Relaxed structures from a DFT study of the reaction Si-CH3 + CH3OH → Si-OCH3 + CH4 of one molecule with one Si-CH3 bond in hydrogenated amorphous silicon carbonitride (SiCN:H) with 39% H (modelled as Si36N22C28H54)

They can include metastable forms, forms that only their symmetry keeps from distorting, and reference structures, such as a clean host or a free molecule. Many lattices were held, and may come from another functional. Learned potentials proposed many of the starting structures, and made any amorphous part.

A cell of the film with the gas or its products, at a minimum along the reaction's path (29 C, 58 H, 22 N, 1 O and 36 Si atoms), relaxed in r2SCAN+rVV10:
146
Lattice="11.2074 -0.1609 0 -0.1613 11.5685 -0.4409 -0.002 -0.445 11.0987" pbc="T T T"
N 3.316 3.882 0.053
N 8.083 6.879 0.064
N 6.547 11.02 0.094
C 5.616 2.453 0.197
Si 4.614 6.928 0.259
Si 7.403 5.321 0.416
H 10.071 10.563 0.531
H 6.27 0.359 0.566
N 5.66 5.53 0.571
N 9.062 10.596 0.658
Si 2.857 11.08 0.686
Si 5.792 9.71 0.848
Si 4.838 4.055 0.928
H 8.417 7.388 0.879
H 5.885 1.874 1.091
N 3.188 1.246 1.165
H 10.269 6.063 1.305
H 0.63 11.282 1.259
H 2.77 8.001 1.36
H 10.729 7.764 1.466
N 4.291 10.294 1.507
C 3.543 7.317 1.719
H 0.322 2.235 1.78
C 1.422 10.768 1.81
H 0.679 6.676 1.902
C 10.828 6.775 1.908
N 7.047 9.165 1.889
H 1.16 9.703 1.876
H 3.042 6.386 2.01
H 9.052 4.422 2.109
C 7.987 4.674 2.075
Si 8.538 9.96 2.218
H 7.429 3.758 2.319
H 0.384 4.766 2.411
H 10.458 11.13 2.444
H 6.869 8.337 2.452
C 4.215 3.684 2.619
H 4.022 7.752 2.594
H 9.486 8.897 2.597
Si 3.48 1.973 2.776
H 3.458 4.446 2.839
H 7.776 5.397 2.874
H 10.439 6.79 2.926
H 5.764 1.312 3.157
Si 0.47 2.571 3.224
Si 4.483 10.791 3.176
N 0.536 4.286 3.29
H 4.974 3.748 3.399
C 4.814 1.03 3.63
H 1.324 7.363 3.713
H 5.781 7.531 3.668
N 8.484 10.946 3.75
C 2.007 1.776 3.942
H 9.437 2.241 3.932
Si 1.764 -0.139 4.004
H 3.928 6.194 3.961
N 10.32 1.777 4.146
N 5.838 10.156 4.14
N 3 10.576 4.094
Si 10.237 0.043 4.207
H 7.207 1.977 4.529
C 1.405 6.884 4.693
N 0.243 11.183 4.679
H 5.228 4.738 4.757
Si 0.608 5.175 4.767
H 9.447 5.755 4.84
Si 5.768 8.528 4.779
Si 7.143 11.155 4.863
Si 3.227 6.842 5.07
H 8.224 8.271 5.138
Si 5.036 1.343 5.448
C 6.891 1.434 5.43
H 0.867 7.54 5.393
C 10.11 5.188 5.505
C 4.08 8.443 5.619
Si 2.264 2.58 5.682
H 9.67 4.196 5.651
Si 3.442 10.234 5.724
N 1.621 4.199 5.778
C 7.354 8.019 5.763
H 7.374 4.623 5.894
H 7.301 6.924 5.853
Si 4.948 4.435 6.179
C 4.076 2.711 6.276
H 9.569 1.971 6.42
H 10.118 5.698 6.476
N 4.717 -0.025 6.557
H 0.223 2.227 6.711
C 6.769 4.216 6.715
C 3.761 5.86 6.671
Si 0.771 -0.069 6.825
C 7.332 10.719 6.753
C 1.171 1.731 6.966
Si 7.274 2.41 6.967
C 2.098 10.485 6.992
H 1.659 9.495 7.136
Si 2.146 5.063 7.188
Si 4.245 7.564 7.237
H 10.177 9.781 7.296
C 9.021 1.935 7.368
H 1.183 6.176 7.386
Si 7.229 8.926 7.399
C 10.371 10.846 7.495
H 7.019 4.809 7.602
Si 5.894 -0.105 7.85
N 5.716 8.192 7.881
Si 8.872 0.187 8.071
Si 4.493 2.34 8.107
H 9.556 2.543 8.108
C 6.19 1.661 8.302
H 10.817 10.862 8.506
N 2.085 4.024 8.588
N 3.3 8.194 8.6
H 0.718 8.813 8.556
Si 3 11.102 8.595
Si 1.621 2.33 8.652
N 4.699 3.914 8.788
C 4.809 10.657 8.816
H 6.968 6.29 9.005
H 5.616 4.159 9.145
H 0.573 6.514 9.144
H 9.152 8.634 9.094
C 3.171 1.388 9.177
H 7.992 4.141 9.23
Si 4.836 8.849 9.207
C 8.075 8.869 9.171
H 3.265 6.688 9.498
Si 1.881 8.729 9.459
H 0.505 2.148 9.626
Si 3.339 4.385 9.728
C 8.397 0.514 9.908
Si 7.005 1.932 9.98
Si 7.211 7.377 9.987
H 5.187 -0.291 10.129
N 2.41 10.25 10.106
C 7.913 3.611 10.188
N 3.474 5.971 10.191
C 0.481 6.68 10.22
H 9.306 0.977 10.335
H 8.963 3.384 10.443
Si 8.033 10.441 10.371
H 10.639 6.716 10.451
H 0.821 5.776 10.728
O 1.292 7.788 10.658
C 5.527 7.964 10.69
Si 3.722 1.754 10.919

A cell of the film after the reaction, with the volatile product taken out (28 C, 54 H, 22 N, 1 O and 36 Si atoms), relaxed in r2SCAN+rVV10:
141
Lattice="11.2074 -0.1609 0 -0.1613 11.5685 -0.4409 -0.002 -0.445 11.0987" pbc="T T T"
O 1.469 8.348 -0.238
H 1.049 6.334 -0.065
C 0.523 7.295 -0.105
N 3.337 3.886 0.042
N 8.124 6.878 0.008
N 6.549 11.016 0.09
C 5.63 2.447 0.167
Si 4.636 6.915 0.236
Si 7.444 5.322 0.367
H 6.255 0.346 0.537
N 5.697 5.521 0.528
H 10.071 10.532 0.49
N 9.063 10.572 0.626
Si 2.854 11.091 0.669
H 8.514 7.371 0.808
H -0.035 7.456 0.824
Si 5.791 9.7 0.835
Si 4.871 4.051 0.899
N 3.201 1.255 1.149
H 5.905 1.869 1.059
H 0.637 11.356 1.244
H 2.863 8.015 1.436
N 4.282 10.284 1.488
H 0.381 2.256 1.712
C 3.611 7.278 1.729
C 1.413 10.814 1.793
N 7.047 9.142 1.87
H 1.12 9.758 1.851
C 8.089 4.722 2.017
H 9.184 4.66 2.046
H 3.083 6.355 1.993
H 7.7 3.717 2.233
Si 8.554 9.913 2.184
H 0.558 4.782 2.363
H 6.879 8.295 2.407
H 10.443 11.006 2.432
H 9.501 8.807 2.509
C 4.271 3.677 2.6
H 4.144 7.643 2.604
Si 3.489 1.982 2.759
H 7.758 5.38 2.83
H 3.55 4.463 2.854
H 5.754 1.29 3.139
Si 0.47 2.573 3.164
Si 4.466 10.779 3.159
N 0.493 4.294 3.25
H 5.054 3.708 3.359
C 4.801 1.016 3.612
H 1.309 7.261 3.564
H 5.765 7.507 3.666
N 8.482 10.895 3.727
H 9.419 2.175 3.774
C 2.004 1.802 3.922
Si 1.764 -0.114 3.989
N 10.305 1.737 4.03
H 3.892 6.175 3.969
N 5.818 10.139 4.12
N 2.981 10.576 4.08
Si 10.232 0.004 4.165
H 7.184 1.963 4.496
C 1.356 6.875 4.593
H 5.168 4.761 4.75
Si 0.569 5.17 4.737
N 0.24 11.197 4.658
H 9.438 5.796 4.779
Si 5.742 8.514 4.764
Si 7.132 11.134 4.833
Si 3.173 6.846 5.05
H 8.196 8.255 5.112
H 0.788 7.583 5.213
Si 5.018 1.335 5.428
C 6.877 1.417 5.398
C 10.065 5.192 5.447
H 9.599 4.206 5.546
C 4.047 8.437 5.602
Si 2.241 2.597 5.669
C 7.331 8.007 5.745
Si 3.416 10.228 5.711
N 1.57 4.212 5.781
H 7.332 4.618 5.844
H 7.275 6.914 5.839
Si 4.907 4.44 6.17
C 4.054 2.709 6.255
H 9.55 1.955 6.374
H 10.058 5.669 6.434
N 4.695 -0.031 6.54
H 0.206 2.223 6.712
C 6.741 4.213 6.677
C 3.699 5.866 6.664
C 7.315 10.712 6.724
Si 0.759 -0.069 6.809
Si 7.258 2.406 6.93
C 1.16 1.732 6.954
C 2.077 10.476 6.991
Si 2.086 5.076 7.202
Si 4.211 7.565 7.224
H 1.631 9.488 7.156
H 10.163 9.774 7.249
C 9.008 1.926 7.327
Si 7.208 8.92 7.374
H 1.115 6.181 7.458
C 10.355 10.836 7.465
H 7.012 4.807 7.557
Si 5.881 -0.109 7.825
N 5.693 8.187 7.854
Si 8.857 0.179 8.039
Si 4.482 2.339 8.083
H 9.55 2.536 8.06
C 6.18 1.659 8.271
H 10.796 10.839 8.478
Si 1.613 2.323 8.644
N 2.064 4.019 8.592
N 3.289 8.195 8.607
Si 2.994 11.102 8.582
H 0.677 8.69 8.678
N 4.687 3.92 8.754
C 4.806 10.655 8.798
H 6.958 6.292 8.979
H 9.14 8.643 9.05
H 5.605 4.165 9.111
C 8.063 8.871 9.137
C 3.17 1.39 9.161
H 7.99 4.131 9.18
Si 4.836 8.846 9.192
H 3.283 6.682 9.479
Si 1.896 8.712 9.516
H 0.498 2.121 9.617
Si 3.335 4.382 9.712
C 8.39 0.505 9.877
Si 7.008 1.928 9.945
Si 7.221 7.378 9.959
H 5.183 -0.289 10.108
C 7.927 3.603 10.141
N 2.407 10.272 10.087
N 3.473 5.968 10.181
H 11.014 6.68 10.16
H 9.301 0.969 10.301
Si 8.025 10.435 10.347
H 8.981 3.373 10.376
C 5.535 7.959 10.669
Si 3.733 1.756 10.9

A cell of the film after the reaction, with the volatile product taken out (28 C, 54 H, 22 N, 1 O and 36 Si atoms), relaxed in r2SCAN+rVV10:
141
Lattice="11.2074 -0.1609 0 -0.1613 11.5685 -0.4409 -0.002 -0.445 11.0987" pbc="T T T"
O 1.494 8.4 -0.231
H 1.048 6.384 -0.134
C 0.539 7.354 -0.1
N 8.15 6.929 0.014
N 3.363 3.937 0.051
N 6.579 11.066 0.1
C 5.656 2.497 0.174
Si 4.663 6.966 0.243
Si 7.471 5.373 0.375
H 6.284 0.396 0.546
N 5.724 5.572 0.535
H 10.1 10.568 0.494
N 9.093 10.619 0.63
Si 2.881 11.141 0.677
H 8.542 7.422 0.813
Si 5.819 9.75 0.844
Si 4.898 4.101 0.907
H 0.035 7.477 0.865
H 5.93 1.919 1.067
N 3.225 1.307 1.157
H 0.664 11.396 1.249
H 2.89 8.068 1.443
N 4.31 10.335 1.496
H 0.383 2.304 1.734
C 3.637 7.33 1.736
C 1.441 10.859 1.801
N 7.077 9.191 1.879
H 1.153 9.802 1.862
C 8.117 4.772 2.023
H 3.107 6.407 1.998
H 9.212 4.725 2.057
H 7.742 3.76 2.232
Si 8.581 9.969 2.191
H 0.606 4.839 2.374
H 6.908 8.347 2.421
H 10.475 11.121 2.429
H 9.54 8.875 2.521
C 4.3 3.728 2.608
H 4.169 7.693 2.612
Si 3.512 2.034 2.767
H 7.773 5.42 2.839
H 3.583 4.517 2.867
H 5.777 1.343 3.147
Si 0.489 2.632 3.182
Si 4.491 10.831 3.167
N 0.516 4.354 3.261
H 5.085 3.754 3.365
C 4.825 1.069 3.621
H 1.328 7.321 3.581
H 5.791 7.561 3.673
N 8.51 10.957 3.73
H 9.446 2.267 3.841
C 2.026 1.856 3.929
Si 1.786 -0.063 3.995
H 3.913 6.227 3.976
N 10.331 1.814 4.075
N 5.846 10.193 4.126
N 3.006 10.629 4.089
Si 10.256 0.078 4.176
H 7.208 2.017 4.503
C 1.38 6.931 4.609
Si 0.594 5.225 4.749
N 0.262 11.252 4.665
H 5.193 4.813 4.757
H 9.463 5.853 4.797
Si 5.769 8.568 4.771
Si 7.159 11.188 4.838
Si 3.198 6.899 5.059
H 8.222 8.307 5.119
H 0.814 7.636 5.233
Si 5.043 1.387 5.436
C 6.902 1.47 5.406
C 10.09 5.245 5.462
H 9.624 4.259 5.558
C 4.073 8.489 5.609
Si 2.265 2.649 5.677
Si 3.442 10.28 5.719
N 1.596 4.265 5.791
H 7.301 6.966 5.846
C 7.357 8.06 5.751
H 7.357 4.669 5.851
Si 4.932 4.493 6.177
C 4.079 2.761 6.263
H 9.578 2.012 6.388
N 4.721 0.021 6.548
H 10.085 5.717 6.451
H 0.231 2.274 6.72
C 6.766 4.265 6.684
C 3.725 5.919 6.673
C 7.342 10.764 6.73
Si 0.784 -0.016 6.816
Si 7.284 2.458 6.938
C 1.185 1.784 6.963
C 2.102 10.528 6.998
Si 2.112 5.128 7.212
Si 4.238 7.618 7.232
H 1.657 9.54 7.163
C 9.033 1.98 7.338
H 10.189 9.826 7.259
Si 7.235 8.973 7.38
H 1.143 6.233 7.47
C 10.381 10.889 7.473
H 7.037 4.861 7.564
Si 5.908 -0.057 7.832
N 5.72 8.24 7.862
Si 8.883 0.231 8.047
Si 4.508 2.391 8.091
H 9.572 2.589 8.074
C 6.206 1.711 8.279
H 10.822 10.894 8.485
N 2.091 4.071 8.601
N 3.315 8.247 8.615
Si 3.02 11.154 8.589
Si 1.638 2.374 8.653
H 0.703 8.746 8.686
N 4.713 3.971 8.763
C 4.833 10.707 8.806
H 6.983 6.343 8.985
H 5.631 4.216 9.119
H 9.167 8.694 9.056
C 8.09 8.922 9.143
C 3.196 1.441 9.169
H 8.019 4.181 9.188
Si 4.862 8.899 9.2
H 3.308 6.734 9.487
Si 1.923 8.764 9.523
H 0.524 2.172 9.625
Si 3.362 4.433 9.721
C 8.416 0.556 9.885
Si 7.034 1.979 9.953
Si 7.248 7.429 9.965
H 5.21 -0.236 10.115
C 7.954 3.653 10.149
N 2.435 10.323 10.095
N 3.499 6.019 10.189
H 10.986 6.793 10.207
H 9.326 1.02 10.308
H 9.007 3.422 10.386
Si 8.053 10.485 10.354
C 5.562 8.01 10.677
Si 3.758 1.807 10.909

A cell of the film with the gas or its products, at a minimum along the reaction's path (29 C, 58 H, 22 N, 1 O and 36 Si atoms), relaxed in r2SCAN+rVV10:
146
Lattice="11.5256 -0.1591 -0.205 -0.1579 11.5632 0.3042 -0.2046 0.3051 11.4798" pbc="T T T"
C 0.592 6.889 0.272
H 10.602 9.021 0.322
Si 6.036 1.972 0.448
H 0.048 3.574 0.352
C 5.943 3.822 0.355
H 8.527 4.99 0.365
C 5.633 7.58 0.435
Si 0.507 8.775 0.389
H 8.267 1.193 0.563
H 4.922 4.149 0.597
H 1.595 6.585 0.599
H 5.427 6.558 0.789
Si 10.85 5.597 0.874
H 6.616 4.304 1.073
C 0.011 4.019 1.356
N 2.333 2.092 1.604
H 10.74 3.313 1.684
N 5.805 10.36 1.651
H 2.653 4.633 1.804
N 1.351 9.41 1.798
Si 3.049 9.68 1.777
Si 5.72 8.639 2.018
N 5.723 1.477 2.055
H 9.114 6.264 2.104
H 7.973 8.468 2.148
Si 1.627 3.626 2.211
N 10.115 6.236 2.306
H 10.091 9.072 2.288
H 5.079 2.176 2.428
H 3.711 7.368 2.379
N 3.452 11.166 2.646
H 1.592 6.357 2.724
C 3.997 8.356 2.789
N 7.22 8.372 2.832
Si 5.186 11.419 2.823
H 0.132 0.505 2.92
Si 2.588 0.891 2.877
H 7.684 5.38 2.891
H 4.772 4.829 3.143
C 10.578 8.942 3.261
H 6.816 2.765 3.353
Si 0.745 9.742 3.407
H 8.396 0.968 3.484
H 9.154 3.513 3.722
Si 10.395 7.142 3.743
C 0.838 11.615 3.735
H 10.025 9.579 3.949
C 1.337 3.95 4.146
Si 1.608 5.843 4.115
N 3.443 1.761 4.16
C 6.367 2.889 4.338
Si 8.02 5.535 4.332
H 0.832 0.209 4.508
Si 7.741 0.156 4.546
Si 5.371 4.447 4.453
Si 3.24 8.227 4.531
Si 7.717 8.566 4.467
C 5.762 11.332 4.546
N 1.58 8.784 4.6
Si 5.124 1.46 4.702
C 9.159 3.981 4.724
C 8.844 7.13 4.756
N 2.986 6.507 4.935
Si 11.124 4.391 5.026
C 0.106 6.42 5.049
N 8.317 10.159 4.954
N 6.446 5.655 5.073
Si 2.661 3.005 5.216
N 6.317 8.405 5.415
Si 7.778 2.899 5.612
H 9.139 10.163 5.552
C 4.131 4.087 5.759
H 9.155 7.049 5.804
Si 5.527 9.899 5.792
N 7.877 1.157 6.024
Si 0.843 7.94 5.978
C 3.864 9.229 5.989
H 10.115 8.864 6.107
H 3.098 9.997 6.071
Si 6.155 6.903 6.238
Si 3.474 5.647 6.399
H 2.452 11.427 6.365
C 4.984 1.412 6.485
H -0.061 3.991 6.551
C 11.057 8.799 6.639
Si 3.282 0.772 7.015
H 1.094 1.961 6.97
C 2.145 2.279 6.952
Si 5.146 3.183 7.043
H -0.08 9.965 7.039
Si 6.554 0.718 7.125
H 9.693 5.465 7.073
N 4.643 6.73 7.053
C 6.993 3.666 7.15
H 7.125 4.746 7.206
H 7.228 6.831 7.27
N 1.991 7.8 7.336
C 6.179 10.467 7.436
Si 3.706 8.143 7.48
H 10.828 8.345 7.612
N 2.434 5.062 7.675
H 7.075 9.891 7.703
H 11.25 5.581 7.911
C 10.185 5.376 8.049
H 7.33 3.232 8.095
H 1.476 7.68 8.206
H 2.057 5.758 8.305
Si 2.645 3.473 8.364
H 9.169 3.754 8.429
N 4.343 3.115 8.58
O 10.079 4.055 8.57
H 9.746 6.121 8.726
N 6.444 1.333 8.761
Si 5.022 10.314 8.877
H 9.079 11.165 8.92
N 4.267 8.736 9.021
C 3.558 11.57 8.951
Si 4.739 1.555 9.24
H 9.684 1.157 9.345
C 9.148 0.215 9.52
H 1.08 8.915 9.535
H -0.043 10.256 9.69
Si 7.374 0.529 9.973
C 2.084 3.45 10.189
C 0.833 9.782 10.152
H 0.986 3.446 10.256
Si 2.3 10.936 10.304
H 9.328 5.001 10.434
C 6.114 10.598 10.38
H 2.409 4.449 10.534
H 9.492 11.24 10.638
H 0.349 6.94 10.678
Si 4.006 8.39 10.741
N 1.744 0.707 10.82
H 5.976 4.49 10.829
H 8.811 6.661 10.835
H 3.006 7.289 10.754
H 6.573 9.689 10.77
H 0.733 0.716 10.911
C 4.467 1.411 11.046
C 9.149 5.702 11.251
N 7.309 1.562 11.363
Si 2.635 2.051 11.395
H 6.399 7.813 11.407
C 3.388 9.993 11.48
Si 4.854 11.107 11.626

A cell of the film with the gas or its products, at a minimum along the reaction's path (29 C, 58 H, 22 N, 1 O and 36 Si atoms), relaxed in r2SCAN+rVV10:
146
Lattice="11.5256 -0.1591 -0.205 -0.1579 11.5632 0.3042 -0.2046 0.3051 11.4798" pbc="T T T"
H 8.583 4.885 0.269
C 0.613 6.876 0.297
H 10.588 8.989 0.314
H 0.062 3.545 0.368
C 5.957 3.799 0.361
C 5.604 7.56 0.435
Si 0.497 8.755 0.386
Si 6.034 1.948 0.458
H 8.251 1.137 0.588
H 4.941 4.136 0.611
H 1.61 6.592 0.655
H 5.394 6.539 0.789
Si 10.867 5.583 0.874
H 6.64 4.279 1.071
C 0.012 3.999 1.367
N 2.32 2.071 1.621
H 10.733 3.301 1.69
N 5.783 10.34 1.661
H 2.651 4.61 1.847
N 1.329 9.411 1.797
Si 3.027 9.667 1.783
Si 5.691 8.617 2.018
N 5.711 1.458 2.064
H 9.097 6.158 2.118
H 7.942 8.374 2.144
Si 1.617 3.605 2.234
N 10.101 6.2 2.301
H 10.076 9.046 2.269
H 5.068 2.159 2.434
H 3.679 7.352 2.381
H 1.566 6.333 2.734
N 3.433 11.15 2.659
C 3.969 8.339 2.792
N 7.185 8.336 2.829
Si 5.167 11.401 2.832
H 0.111 0.493 2.938
Si 2.568 0.87 2.894
H 7.657 5.36 2.893
H 4.743 4.81 3.15
C 10.556 8.919 3.246
H 6.788 2.754 3.357
Si 0.722 9.725 3.407
H 8.372 0.959 3.488
H 9.128 3.503 3.717
Si 10.368 7.122 3.732
C 0.816 11.597 3.75
H 9.994 9.552 3.929
Si 1.584 5.83 4.127
N 3.419 1.746 4.179
C 1.311 3.934 4.171
C 6.342 2.878 4.344
Si 7.99 5.523 4.336
Si 7.72 0.142 4.549
H 0.813 0.184 4.524
Si 5.345 4.435 4.46
Si 3.213 8.211 4.534
Si 7.688 8.551 4.458
N 1.554 8.763 4.598
C 5.74 11.321 4.556
Si 5.105 1.448 4.715
C 9.134 3.966 4.721
C 8.817 7.119 4.743
N 2.969 6.485 4.936
N 8.293 10.144 4.942
Si 11.089 4.383 5.024
N 6.417 5.648 5.075
C 0.077 6.408 5.055
Si 2.643 2.992 5.233
N 6.292 8.396 5.416
H 9.139 10.147 5.506
Si 7.755 2.886 5.616
C 4.11 4.076 5.773
H 9.127 7.053 5.79
Si 5.501 9.889 5.798
N 7.859 1.143 6.027
Si 0.808 7.941 5.987
C 3.834 9.224 5.989
H 10.061 8.835 6.136
H 3.069 9.994 6.062
Si 6.127 6.897 6.241
Si 3.458 5.641 6.406
H 2.423 11.431 6.387
C 4.968 1.403 6.498
H -0.112 4.004 6.574
C 11.026 8.816 6.63
H 9.807 5.656 6.888
Si 3.268 0.768 7.033
H 1.083 1.955 7
C 2.131 2.285 6.977
H -0.126 9.999 6.963
Si 6.541 0.705 7.134
Si 5.142 3.174 7.057
N 4.616 6.728 7.061
C 6.981 3.656 7.15
H 7.118 4.735 7.186
H 7.201 6.826 7.27
N 1.962 7.797 7.335
C 6.158 10.455 7.441
Si 3.667 8.143 7.483
H 10.861 8.396 7.628
N 2.433 5.07 7.731
H 7.053 9.875 7.704
H 0.395 5.445 7.98
C 9.972 5.557 7.965
H 7.374 3.248 8.083
H 1.43 7.508 8.155
H 9.671 4.545 8.265
Si 2.653 3.462 8.393
H 2.327 5.765 8.466
O -0.205 5.999 8.517
H 9.336 6.281 8.477
N 4.344 3.103 8.599
N 6.437 1.314 8.772
Si 5.005 10.301 8.883
H 9.059 11.12 8.929
N 4.244 8.727 9.023
C 3.545 11.562 8.964
H 9.671 1.112 9.348
Si 4.735 1.539 9.253
C 9.133 0.174 9.527
H 1.059 8.905 9.524
H -0.057 10.249 9.697
Si 7.362 0.502 9.982
C 2.094 3.441 10.217
C 0.819 9.768 10.151
H 0.997 3.451 10.292
Si 2.282 10.921 10.31
H 9.443 5.019 10.362
C 6.096 10.577 10.387
H 2.424 4.438 10.564
H 9.476 11.198 10.646
H 0.388 6.904 10.71
H 2.983 7.274 10.745
Si 3.981 8.376 10.74
N 1.732 0.699 10.825
H 5.984 4.46 10.831
H 8.835 6.621 10.814
H 6.553 9.665 10.774
H 0.731 0.672 10.985
C 4.46 1.394 11.058
C 9.204 5.666 11.208
N 7.304 1.529 11.378
Si 2.631 2.031 11.415
H 6.372 7.79 11.41
C 3.369 9.979 11.487
Si 4.839 11.088 11.634

A cell of the film with the gas or its products, at a minimum along the reaction's path (29 C, 58 H, 22 N, 1 O and 36 Si atoms), relaxed in r2SCAN+rVV10:
146
Lattice="11.5256 -0.1591 -0.205 -0.1579 11.5632 0.3042 -0.2046 0.3051 11.4798" pbc="T T T"
C 6.072 3.766 0.32
C 0.848 6.879 0.3
H 10.687 8.902 0.278
Si 6.134 1.923 0.424
H 0.173 3.482 0.379
C 5.682 7.572 0.417
Si 0.613 8.751 0.355
H 8.353 1.112 0.542
H 5.515 6.533 0.74
H 1.836 6.653 0.714
H 5.15 4.137 0.79
H 6.921 4.246 0.82
Si 11.084 5.584 0.822
C 0.142 3.989 1.351
N 2.419 2.053 1.596
N 5.863 10.325 1.628
H 10.84 3.361 1.7
N 1.414 9.425 1.766
Si 3.115 9.661 1.753
H 2.77 4.585 1.871
N 5.803 1.435 2.027
H 9.216 6.06 1.971
Si 5.766 8.605 1.995
H 8.016 8.304 2.082
Si 1.729 3.578 2.234
N 10.21 6.197 2.171
H 10.156 9.052 2.212
H 3.762 7.339 2.349
H 5.167 2.143 2.395
N 3.52 11.135 2.634
H 1.642 6.286 2.708
H 7.766 5.323 2.805
C 4.042 8.326 2.764
N 7.272 8.316 2.781
Si 5.253 11.386 2.799
H 0.195 0.49 2.908
Si 2.655 0.852 2.869
H 4.777 4.738 3.098
C 10.634 8.9 3.186
H 6.867 2.721 3.313
H 8.456 0.934 3.446
Si 0.797 9.72 3.373
Si 10.444 7.094 3.639
H 9.224 3.471 3.676
C 0.895 11.588 3.722
H 10.068 9.514 3.882
Si 1.659 5.796 4.107
N 3.5 1.725 4.155
C 1.392 3.907 4.169
C 6.422 2.85 4.299
Si 8.061 5.493 4.254
Si 5.41 4.396 4.401
Si 7.781 8.531 4.406
Si 7.806 0.12 4.51
H 0.891 0.18 4.496
Si 3.286 8.198 4.5
C 5.826 11.302 4.52
N 1.624 8.753 4.564
Si 5.187 1.425 4.681
C 9.208 3.946 4.675
C 8.901 7.08 4.669
N 3.034 6.475 4.91
N 8.385 10.122 4.901
Si 11.145 4.381 5.027
N 6.476 5.633 4.964
C 0.14 6.394 4.996
Si 2.725 2.969 5.22
N 6.37 8.388 5.342
H 9.233 10.13 5.461
Si 7.835 2.863 5.566
C 4.197 4.055 5.739
H 9.245 6.97 5.705
Si 5.585 9.871 5.753
Si 0.882 7.911 5.937
N 7.946 1.122 5.985
C 3.917 9.206 5.951
H 3.154 9.976 6.032
Si 6.208 6.877 6.141
H 10.14 8.8 6.094
Si 3.542 5.619 6.371
H 2.511 11.4 6.358
C 5.054 1.381 6.464
H -0.086 4.059 6.605
C 11.094 8.756 6.609
Si 3.355 0.743 7.001
H 1.167 1.928 6.975
C 2.218 2.249 6.955
Si 5.229 3.155 7.017
N 4.714 6.714 6.998
H -0.06 9.93 7.002
Si 6.629 0.685 7.095
C 7.064 3.644 7.089
H 7.189 4.724 7.077
H 7.325 6.79 7.101
N 2.042 7.768 7.291
Si 3.762 8.118 7.438
C 6.243 10.432 7.4
H 10.888 8.301 7.587
N 2.514 5.035 7.656
H 7.135 9.847 7.665
H 7.472 3.272 8.031
H 2.07 5.723 8.249
H 1.532 7.652 8.164
Si 2.737 3.451 8.353
N 4.431 3.091 8.559
N 6.529 1.302 8.731
Si 5.09 10.28 8.845
H 9.136 11.078 8.888
C 3.636 11.546 8.931
H 7.521 5.595 8.962
N 4.317 8.711 8.983
H 9.834 5.887 9.085
Si 4.825 1.527 9.215
H 9.76 1.074 9.29
H 6.066 6.497 9.4
H 7.643 7.324 9.353
C 9.217 0.14 9.481
H 1.134 8.918 9.484
C 7.133 6.387 9.597
H 9.326 4.299 9.711
H 0.021 10.263 9.675
H 11.032 4.795 9.815
Si 7.449 0.48 9.939
C 9.994 5.152 9.883
C 0.9 9.777 10.118
C 2.192 3.433 10.187
H 1.096 3.423 10.276
C 6.18 10.557 10.348
Si 2.374 10.92 10.276
H 2.52 4.431 10.531
H 7.321 6.133 10.635
H 9.561 11.169 10.602
H 0.703 6.889 10.719
H 3.092 7.248 10.702
Si 4.068 8.366 10.708
H 6.646 9.649 10.731
N 1.825 0.697 10.79
H 5.858 4.385 10.752
H 0.822 0.678 10.942
C 4.554 1.378 11.022
O 9.702 5.738 11.144
N 7.399 1.499 11.339
Si 2.732 2.022 11.385
H 6.454 7.86 11.409
C 3.449 9.967 11.452
Si 4.926 11.07 11.598
